Relaxed structures: amorphous Si52Y38Ca10 oxynitride with 20% N

A learned potential made each cell by melting and quenching, and DFT then relaxed it at 0 K.

A cell of the glass, with its volume free (Ca4N12O47Si20Y14), relaxed in r2SCAN+rVV10:
97
Lattice="10.9335 0 0 0 10.9335 0 0 0 10.9335" pbc="T T T"
Si 8.284 2.631 0.236
Si 2.411 4.506 0.239
O 1.092 9.858 0.245
O 0.401 1.512 0.25
N 4.13 4.709 0.264
O 5.362 7.031 0.256
O 7.984 1.011 0.429
Si 5.323 3.411 0.375
N 7.028 3.824 0.433
Si 1.607 0.403 0.524
O 8.944 8.824 0.581
O 5.944 9.722 0.878
Si 9.584 7.354 0.955
O 0.226 7.313 1.314
O 9.381 3.051 1.411
O 4.941 2.549 1.647
O 1.709 4.294 1.717
N 1.985 0.668 2.123
Y 8.906 10.525 2.095
Y 4.529 5.996 2.203
Y 1.219 9.004 2.241
O 8.877 6.724 2.333
Y 0.362 2.591 2.356
Y 8.382 4.55 2.572
Si 5.776 9.743 2.556
O 4.748 0.105 2.793
O 2.674 7.206 2.906
Ca 0.722 5.987 3.038
N 5.104 8.245 3.01
O 6.577 5.855 3.089
Si 3.171 0.227 3.232
N 7.256 9.93 3.275
O 9.686 1.199 3.379
N 10.331 9.171 3.435
O 10.385 4.251 3.646
Ca 5.42 2.207 3.695
Si 3.638 8.221 3.825
Y 7.652 7.84 3.913
N 2.798 9.701 3.991
O 3.255 1.515 4.332
O 7.13 3.663 4.258
N 4.511 4.683 4.335
Si 6.139 4.957 4.419
O 0.708 1.823 4.753
Si 10.08 1.137 4.918
Si 10.373 9.033 5.1
O 3.726 7.608 5.334
Si 2.179 1.801 5.519
O 1.129 5.935 5.593
O 6.752 5.968 5.609
N 9.092 8.016 5.665
O 10.172 10.668 5.731
Y 10.902 3.988 5.772
O 9.372 2.202 5.871
Y 3.423 5.486 6.106
N 0.832 8.705 6.126
O 2.197 3.261 6.24
O 5.147 10.678 6.212
Y 3.217 9.52 6.342
O 2.232 0.664 6.647
Si 0.964 7.138 6.749
Si 6.569 5.95 7.243
O 5 2.178 7.307
Si 9.134 7.693 7.317
Si 5.568 0.587 7.498
O 9.835 4.329 7.487
O 5.146 6.598 7.644
Y 8.347 2.841 7.696
O 2.293 6.87 7.667
O 10.563 6.866 7.705
O 7.878 6.743 7.843
Y 0.217 10.318 7.848
N 6.632 4.393 7.978
O 7.084 0.726 8.055
O 3.842 4.334 8.137
O 9.244 9.042 8.207
Si 5.25 3.507 8.31
O 0.56 1.708 8.439
O 2.28 9.668 8.448
Y 2.669 2.305 8.522
O 4.582 10.93 8.701
Ca 10.752 5.133 9.442
Y 3.664 6.475 9.424
O 9.929 0.17 9.493
O 6.504 8.607 9.514
Si 3.362 10.215 9.487
Si 10.488 1.668 9.738
Y 7.984 10.193 9.716
O 5.117 2.728 9.754
N 9.279 2.827 9.764
O 1.814 3.435 10.09
Ca 7.218 5.962 10.118
O 2.799 0.611 10.301
O 3.929 8.909 10.291
O 1.894 5.905 10.47
O 9.271 6.252 10.722
Si 5.514 8.583 10.756

A cell of the glass, with its volume free (Ca4N12O50Si20Y16), relaxed in r2SCAN+rVV10:
102
Lattice="11.0497 0 0 0 11.0497 0 0 0 11.0497" pbc="T T T"
O 5.899 7.127 0.246
Si 5.098 5.673 0.333
O 2.991 0.273 0.382
Si 2.532 9.767 0.415
Ca 6.516 0.728 0.542
N 6.381 4.547 0.524
N 3.563 8.434 0.522
O 1.979 2.889 1.138
Y 9.906 2.921 1.301
O 9.168 9.716 1.424
O 9.572 6.826 1.517
O 4.171 5.575 1.638
O 1.484 9.686 1.677
O 10.865 0.962 1.81
Y 7.502 7.996 1.806
O 1.388 6.737 1.904
Y 1.902 0.977 2.248
Si 6.771 4.483 2.217
Si 9.623 0.015 2.317
O 8.445 1.139 2.274
O 8.239 3.808 2.379
O 11.039 4.415 2.564
Y 10.898 8.291 2.696
O 5.721 0.439 2.792
Ca 3.568 3.737 2.807
Y 3.735 7.352 2.81
O 6.95 5.958 2.88
O 5.796 3.475 3.046
Si 0.951 5.616 3.07
N 5.717 8.577 3.071
Si 5.81 10.129 3.648
O 2.383 5.32 3.738
Ca 9.189 5.459 3.721
N 10.11 10.378 3.808
Y 7.225 2.032 3.922
N 8.62 7.887 3.864
O 0.084 6.542 4.09
N 2.532 2.177 4.267
O 2.441 8.182 4.426
O 7.376 10.242 4.43
Si 8.892 9.373 4.54
O 4.601 6.399 4.639
O 4.447 10.139 4.713
Y 6.473 7.328 4.868
O 8.655 3.443 5.163
O 0.03 2.386 5.448
Si 3.145 9.278 5.355
O 6.201 1.186 5.558
Si 1.668 2.777 5.644
Y 4.029 1.111 5.7
O 2.162 10.463 5.745
Y 2.848 6.134 5.836
Y 0.086 0.059 6.03
Si 9.655 2.793 6.235
O 1.73 4.292 6.226
N 9.381 9.499 6.158
O 9.264 1.253 6.719
O 3.707 8.484 6.67
Y 7.387 10.696 6.734
O 2.09 1.735 6.876
N 6.461 8.537 6.856
O 4.401 5.64 7.48
Si 9.631 8.587 7.534
O 4.672 2.142 7.561
O 9.337 6.997 7.633
Si 5.032 8.997 7.619
O 9.913 3.572 7.652
O 0.195 8.787 7.922
N 4.807 10.687 7.895
O 0.446 0.23 8.444
O 7.17 1.127 8.352
Si 5.574 1.063 8.478
O 2.222 6.702 8.485
Y 10.758 5.426 8.586
Ca 7.212 6.933 8.649
Si 3.841 6.568 8.698
O 8.81 9.509 8.673
Y 2.737 0.834 8.869
Y 4.645 3.778 8.932
O 6.724 4.54 8.978
N 4.79 8.007 9.033
Y 9.344 1.606 9.086
Si 0.523 9.808 9.146
O 2.609 2.827 9.589
O 2.008 9.659 9.808
O 5.121 1.611 9.938
N 4.005 5.623 10.115
N 8.901 5.44 10.191
O 10.945 7.072 10.211
Si 7.616 4.333 10.323
O 0.033 2.36 10.422
O 0.995 4.71 10.377
Si 9.01 9.687 10.438
O 10.643 9.714 10.443
O 8.479 0.148 10.531
O 8.287 2.869 10.612
O 8.483 8.089 10.647
Si 1.443 3.174 10.66
Si 5.038 8.48 10.715
Y 1.965 6.61 10.848
Si 9.54 6.774 10.954
O 6.095 9.636 11.02

A cell of the glass, with its volume free (Ca4N12O47Si20Y14), relaxed in r2SCAN+rVV10:
97
Lattice="10.9 0 0 0 10.9 0 0 0 10.9" pbc="T T T"
Si 7.175 0.076 0.137
N 9.394 2.356 0.128
O 5.771 10.037 0.076
O 8.836 7.339 0.172
Si 8.452 3.803 0.479
N 1.666 5.864 0.506
Ca 10.464 9.364 0.674
Y 2.815 0.01 0.765
Si 10.697 1.59 0.912
O 4.831 7.739 1.286
N 6.906 3.634 1.393
O 9.417 4.696 1.43
Y 2.549 7.689 1.363
Si 5.679 9.136 1.468
N 7.191 0.743 1.656
Si 8.247 7.595 1.701
O 1.545 9.513 1.653
Y 5.359 5.641 1.85
N 7.257 8.906 1.857
O 10.175 0.427 1.994
O 0.605 2.557 2.004
Y 0.618 4.776 2.099
O 7.425 6.273 2.119
Si 6.868 2.197 2.33
O 9.552 8.066 2.583
N 4.74 9.986 2.805
O 5.26 2.055 2.902
O 3.418 5.289 3.096
Y 8.326 10.404 3.114
Y 8.171 4.591 3.424
O 1.226 6.591 3.387
O 7.887 2.406 3.624
O 3.356 7.865 3.619
Si 5.075 0.568 3.736
Y 0.157 1.454 3.969
O 10.24 4.674 4.041
O 5.927 5.114 4.082
Si 2.679 6.424 4.072
O 5.926 7.752 4.094
Si 4.633 8.762 4.108
Y 3.745 3.389 4.351
O 6.47 0.259 4.482
O 3.805 1.09 4.625
O 1.556 3.534 4.577
Ca 10.227 7.118 4.603
Si 6.474 6.431 4.908
O 1.191 10.628 4.944
N 9.48 0.038 4.964
O 8.09 6.292 4.962
Si 0.194 4.144 5.366
O 2.873 6.236 5.629
O 4.514 9.293 5.616
Si 10.745 10.219 5.789
N 10.337 2.705 5.898
Y 7.777 1.345 5.956
O 4.254 3.861 6.301
O 0.254 5.481 6.281
O 10.614 8.678 6.319
O 6.929 3.397 6.383
Ca 2.866 10.654 6.39
O 6.024 6.647 6.456
O 7.44 10.382 7.106
O 0.085 0.263 7.22
Si 5.515 3.318 7.183
Y 6.118 8.796 7.332
Si 10.478 1.905 7.373
Y 4.071 5.925 7.405
Ca 7.856 5.168 7.712
Y 0.71 6.985 7.877
O 2.293 8.645 7.861
N 5.259 1.898 7.971
N 8.993 1.615 8.123
O 5.576 4.538 8.319
O 0.569 2.677 8.391
Y 9.129 10.126 8.37
O 4.36 10.251 8.398
O 2.622 1.194 8.506
O 4.634 7.739 8.648
O 7.895 8.038 8.595
O 9.682 6.119 8.717
Si 4.235 0.968 8.846
O 2.435 5.678 8.823
Si 3.497 8.861 8.911
O 10.417 8.468 9.345
Si 1.589 2.073 9.494
Si 9.129 7.425 9.48
Si 8.446 2.247 9.565
N 7.866 3.875 9.752
O 7.06 1.35 9.972
Y 5.606 3.241 10.153
O 2.313 3.378 10.152
Si 2.614 5.01 10.338
O 4.284 1.311 10.439
O 3.035 9.1 10.433
O 8.542 10.277 10.485
N 0.974 1.017 10.693
O 4.221 4.912 10.897

A cell of the glass, with its volume free (Ca4N12O47Si20Y14), relaxed in r2SCAN+rVV10:
97
Lattice="10.9718 0 0 0 10.9718 0 0 0 10.9718" pbc="T T T"
N 1.44 0.536 0.19
O 8.063 2.982 0.188
Si 9.676 2.757 0.408
N 0.423 8.99 0.712
N 10.59 4.147 0.823
O 5.683 4.664 0.844
O 3.986 6.604 0.816
O 3.131 9.535 0.829
N 5.796 10.691 1.183
Y 3.672 0.869 1.308
Y 8.136 7.705 1.366
O 8.15 5.33 1.461
N 10.251 6.779 1.592
O 9.79 1.819 1.747
Si 5.122 5.915 1.723
Si 9.747 5.208 1.812
Si 0.484 7.88 1.999
Y 10.474 10.734 2.019
Y 7.014 3.117 2.08
O 8.304 9.839 2.11
O 2.653 3.387 2.218
O 6.16 7.026 2.322
Si 6.927 10.655 2.448
O 4.983 2.514 2.61
O 1.915 7.444 2.555
Y 0.566 2.877 2.933
Y 3.587 8.724 2.935
O 7.14 1.145 3.125
O 4.538 5.166 3.109
Si 3.92 3.597 3.249
O 10.799 8.793 3.294
N 3.576 0.03 3.363
O 9.852 4.582 3.379
N 0.754 0.689 3.595
O 6.131 9.878 3.68
O 7.235 4.347 3.913
Si 2.19 0.157 4.32
Y 5.2 1.117 4.534
Si 8.719 4.512 4.578
Y 6.272 6.249 4.729
O 4.757 7.962 4.713
O 2.014 9.437 4.716
Si 0.516 8.745 4.811
N 3.886 3.145 4.863
O 1.058 3.165 4.974
Si 5.888 9.076 5.095
O 9.061 3.102 5.308
O 0.498 7.244 5.373
O 7.203 8.199 5.444
O 8.558 5.847 5.453
Si 2.43 2.733 5.704
N 2.508 0.96 5.845
O 10.543 9.57 5.834
O 8.514 0.56 5.946
Ca 10.877 0.862 6.115
O 6.53 2.316 6.055
O 5.413 10.243 6.128
Si 8.12 2.087 6.182
Y 9.405 7.699 6.51
O 5.499 5.691 6.693
Y 4.915 3.54 7.133
N 2.649 3.637 7.14
Ca 1.662 6.469 7.125
Ca 7.166 10.664 7.531
O 8.662 2.308 7.721
O 0.105 3.359 7.776
Y 3.124 10.848 7.839
O 3.666 7.309 7.986
Si 4.94 6.293 8.123
O 10.654 7.002 8.079
O 8.077 8.678 8.08
O 4.653 1.423 8.188
O 1.124 0.677 8.357
Si 1.589 3.742 8.403
Si 9.729 3.072 8.653
O 6.376 3.184 8.9
O 4.474 4.955 8.941
O 9.182 4.512 9.165
O 1.535 5.191 9.168
N 6.07 6.982 9.181
Si 7.44 7.923 9.334
Si 5.611 1.882 9.454
O 2.173 9.324 9.454
O 4.935 9.909 9.562
O 6.739 0.666 9.7
O 1.917 2.745 9.693
Si 0.909 1.397 9.804
N 10.267 2.04 9.935
Y 10.595 6.123 9.979
Y 7.165 4.855 10.109
Y 3.908 8.075 10.11
O 8.455 6.961 10.21
O 7.216 9.08 10.537
Si 6.141 10.351 10.574
O 4.69 2.16 10.743
Ca 3.409 4.226 10.818
Si 1.693 9.822 10.961

A cell of the glass, with its volume free (Ca3N12O49Si20Y16), relaxed in r2SCAN+rVV10:
100
Lattice="10.9289 0 0 0 10.9289 0 0 0 10.9289" pbc="T T T"
O 5.061 8.149 0.043
Si 1.478 4.581 0.127
Si 1.794 10.847 0.226
Si 6.941 1.851 0.317
Y 10.096 1.888 0.31
O 7.291 9.251 0.259
O 8.113 2.969 0.395
Si 6.611 7.712 0.423
O 2.958 3.943 0.543
Si 4.289 4.937 0.687
O 1.146 9.565 1.033
N 9.474 10.531 0.96
O 0.86 5.605 1.238
Si 10.244 6.214 1.238
O 2.215 1.047 1.398
O 3.764 6.274 1.398
Y 3.369 8.34 1.534
O 5.346 4.14 1.629
N 10.124 7.804 1.714
Si 10.534 9.404 1.71
O 6.682 1.239 1.78
Ca 4.371 2.137 1.786
N 6.818 7.117 1.964
O 10.858 1.975 2.515
Y 7.606 10.445 2.545
O 9.514 5.523 2.633
N 5.234 9.43 2.648
Si 1.489 1.722 2.75
O 2.496 2.939 3.158
Y 6.293 5.256 3.197
Si 6.128 8.109 3.197
O 2.396 9.152 3.379
N 10.492 9.819 3.39
O 7.912 3.651 3.53
O 4.829 1.356 3.776
O 1.652 0.596 3.938
Y 9.544 7.584 3.943
O 7.461 8.717 4.048
Si 1.106 9.927 4.013
Si 9.055 4.706 4.083
O 5.295 7.075 4.139
Y 4.061 10.482 4.294
O 7.802 0.524 4.389
O 4.666 4.132 4.489
Si 3.065 3.637 4.585
Y 9.841 1.409 4.842
Y 6.539 2.333 4.773
N 8.061 5.888 4.881
N 10.4 4.31 4.999
N 2.266 5.028 5.035
N 0.371 7.119 5.348
Si 0.688 5.412 5.579
O 1.2 9.731 5.621
O 2.837 2.409 5.662
Y 4.041 6.235 5.708
O 8.433 2.542 6.007
Y 7.705 9.829 6.054
O 5.299 10.457 6.128
O 2.938 8.055 6.332
Si 1.244 8.198 6.328
O 9.595 10.676 6.265
Si 7.754 6.34 6.505
O 0.342 2.058 6.63
O 5.403 2.229 6.668
O 8.414 7.846 6.767
O 6.145 6.318 6.898
Si 1.931 2.11 6.969
Si 5.509 0.736 7.198
Y 9.743 3.656 7.235
N 0.619 5.26 7.344
O 2.149 0.616 7.54
O 7.128 0.487 7.613
O 8.561 5.522 7.729
O 3.528 5.55 7.789
N 0.851 8.602 7.951
Y 3.088 9.656 7.981
Y 10.871 10.815 7.96
O 2.36 3.252 8.111
Si 2.043 4.928 8.164
O 4.6 0.599 8.508
Y 10.013 7.248 8.539
O 4.999 8.928 8.537
Si 7.886 1.536 8.682
O 9.501 1.699 8.692
O 7.177 2.97 8.728
Ca 4.762 3.101 8.79
Y 5.183 6.826 8.861
O 9.275 9.436 9.256
O 1.837 5.442 9.713
Ca 7.776 4.804 10.047
O 7.094 6.922 10.028
O 0.748 0.525 10.128
N 7.612 0.614 10.151
O 5.022 5.021 10.159
Y 5.381 10.325 10.198
Si 8.568 10.116 10.528
O 3.166 10.166 10.604
O 5.41 1.945 10.681
O 0.459 3.413 10.716
O 9.672 5.969 10.651

A cell of the glass, with its volume free (Ca4N12O47Si20Y14), relaxed in r2SCAN+rVV10:
97
Lattice="10.9421 0 0 0 10.9421 0 0 0 10.9421" pbc="T T T"
Y 0.057 0.263 0.133
O 2.026 5.479 0.091
O 10.427 3.55 0.386
Si 6.758 9.496 0.468
O 1.952 2.432 0.955
Y 4.161 5.723 1.026
N 10.764 9.212 1.009
O 5.893 4.331 1.127
Y 8.413 6.37 1.196
N 8.956 1.373 1.311
Y 5.363 1.599 1.264
O 5.744 10.437 1.309
N 7.27 8.29 1.511
Si 9.488 2.939 1.555
O 8.292 4.067 1.833
Y 0.956 4.553 1.778
O 3.57 0.638 2.13
O 0.872 0.523 2.24
O 10.402 6.096 2.24
Si 2.19 1.413 2.266
O 3.196 4.331 2.417
Si 6.756 3.99 2.477
O 4.253 7.098 2.6
Ca 4.101 9.334 2.803
O 10.357 3 2.935
O 6.419 2.474 2.994
Si 7.459 8.615 3.171
Y 10.798 9.744 3.218
N 8.472 7.249 3.543
Ca 8.646 1.206 3.665
O 2.296 2.291 3.656
N 6.643 5.077 3.732
O 8.224 9.986 3.66
Si 10.136 6.707 3.757
Si 2.712 3.907 3.919
O 1.303 4.711 4.036
O 6.079 8.707 4.139
O 2.054 9.687 4.119
N 0.286 7.77 4.351
Si 7.845 5.947 4.548
O 9.495 5.433 4.719
Y 4.835 6.533 4.783
O 10.493 0.341 4.935
O 3.884 4.193 4.988
Y 10.635 3.493 5.104
Si 1.672 8.398 5.117
O 8.226 2.758 5.198
O 3 7.528 5.342
Ca 1.751 0.722 5.401
Ca 5.96 3.197 5.411
O 5.352 0.86 5.791
N 7.059 6.46 5.903
Y 6.818 10.128 5.852
O 1.547 2.989 6.098
O 8.607 8.81 6.307
O 1.151 9.128 6.548
O 8.234 0.693 6.785
Si 8.34 2.345 6.784
Si 7.795 7.529 6.925
Y 10.094 10.327 6.958
O 9.78 2.999 7.131
O 4.562 5.714 7.086
Y 3.016 3.996 7.202
N 3.026 0.447 7.345
Si 4.627 0.935 7.273
O 7.204 3.109 7.621
O 6.554 8.462 7.563
O 4.697 2.533 7.699
O 0.494 0.879 7.807
O 8.77 6.832 7.985
O 5.473 10.641 8.092
Si 1.949 1.228 8.39
Si 4.107 6.488 8.437
O 2.489 5.943 8.477
N 4.022 8.185 8.485
Y 2.102 9.366 8.506
Si 5.451 9.056 8.63
N 2.002 2.862 9.022
Y 10.637 3.108 9.073
N 10.846 5.383 9.091
Si 9.321 6.063 9.276
O 10.736 9.566 9.251
Y 6.156 3.754 9.435
O 9.411 1.352 9.668
O 4.835 5.707 9.698
Si 1.339 6.031 9.657
N 2.192 0.501 9.989
O 8.157 5.173 9.99
O 1.179 7.66 9.954
O 5.985 8.851 10.128
Si 2.707 2.128 10.421
O 9.522 7.313 10.402
O 6.881 1.963 10.526
Si 10.726 8.465 10.488
O 4.239 2.596 10.604
Si 8.222 1.079 10.742
O 7.907 10.418 10.683
